Relaxed crystal structures

Ba2CuTeO6 (I4/m), relaxed in PBE:
{"group": "I4/m", "cell": {"a": 5.613, "c": 9.02}, "sites": [["Ba", "4d", 0, 0.5, 0.25], ["Cu", "2a", 0, 0, 0], ["Te", "2b", 0, 0, 0.5], ["O", "4e", 0, 0, 0.2851], ["O", "8h", 0.2212, 0.2804, 0]]}

PbMnTeO6 (P312), relaxed in PBE:
{"group": "P312", "cell": {"a": 5.159, "c": 5.488}, "sites": [["Pb", "1a", 0, 0, 0], ["Mn", "1d", "1/3", "2/3", 0.5], ["Te", "1f", "2/3", "1/3", 0.5], ["O", "6l", 0.3781, -0.0065, 0.3025]]}

Mn2TeO6 (P-31c), relaxed in PBE:
{"group": "P-31c", "cell": {"a": 5.047, "c": 9.256}, "sites": [["Mn", "2b", 0, 0, 0], ["Mn", "2c", "1/3", "2/3", 0.25], ["Te", "2d", "2/3", "1/3", 0.25], ["O", "12i", 0.0072, 0.3608, 0.1356]]}

Mn2TeO6 (P-31c), relaxed in PBE:
{"group": "P-31c", "cell": {"a": 5.078, "c": 8.647}, "sites": [["Mn", "2b", 0, 0, 0], ["Mn", "2c", "1/3", "2/3", 0.25], ["Te", "2d", "2/3", "1/3", 0.25], ["O", "12i", 0.0204, 0.3478, 0.1283]]}

Ni2TeO6 (P312), relaxed in PBE:
{"group": "P312", "cell": {"a": 4.955, "c": 4.436}, "sites": [["Ni", "1a", 0, 0, 0], ["Ni", "1d", "1/3", "2/3", 0.5], ["Te", "1f", "2/3", "1/3", 0.5], ["O", "6l", 0.3466, -0.0091, 0.2605]]}

Ag2MnTeO6 (P21/c), relaxed in PBE:
{"group": "P2_1/n", "cell": {"a": 5.471, "b": 5.466, "c": 7.729, "beta": 90.2}, "sites": [["Mn", "2a", 0, 0, 0], ["Te", "2d", 0, 0, 0.5], ["Ag", "4e", 0.4978, 0.0171, 0.2512], ["O", "4e", 0.5752, 0.4814, 0.2526], ["O", "4e", 0.1978, 0.2948, 0.0375], ["O", "4e", 0.2018, 0.3011, 0.4606]]}

Mn2TeO6 (Pmn21), relaxed in PBE:
{"group": "Pmn2_1", "cell": {"a": 7.171, "b": 6.159, "c": 5.188}, "sites": [["Te", "2a", 0, 0.6029, 0.975], ["Mn", "4b", 0.2488, 0.8305, 0.3791], ["O", "2a", 0, 0.8473, 0.2689], ["O", "2a", 0, 0.2668, -0.0245], ["O", "4b", 0.1891, 0.9377, 0.697], ["O", "4b", 0.2379, 0.582, 0.1725]]}

LiMn2TeO6 (Pc), relaxed in PBE:
{"group": "Pc", "cell": {"a": 5.227, "b": 5.126, "c": 9.722, "beta": 118.28}, "sites": [["Li", "2a", 0, 0.0985, 0], ["Mn", "2a", 0.2599, 0.2493, 0.8076], ["Mn", "2a", 0.4246, 0.2694, 0.4959], ["Te", "2a", 0.6439, 0.2438, 0.1931], ["O", "2a", 0.0956, 0.0771, 0.3379], ["O", "2a", 0.2566, 0.3937, 0.999], ["O", "2a", 0.3198, 0.1268, 0.6421], ["O", "2a", 0.4659, 0.4422, 0.335], ["O", "2a", 0.6402, 0.0403, 0.0062], ["O", "2a", 0.7881, 0.4246, 0.6563]]}
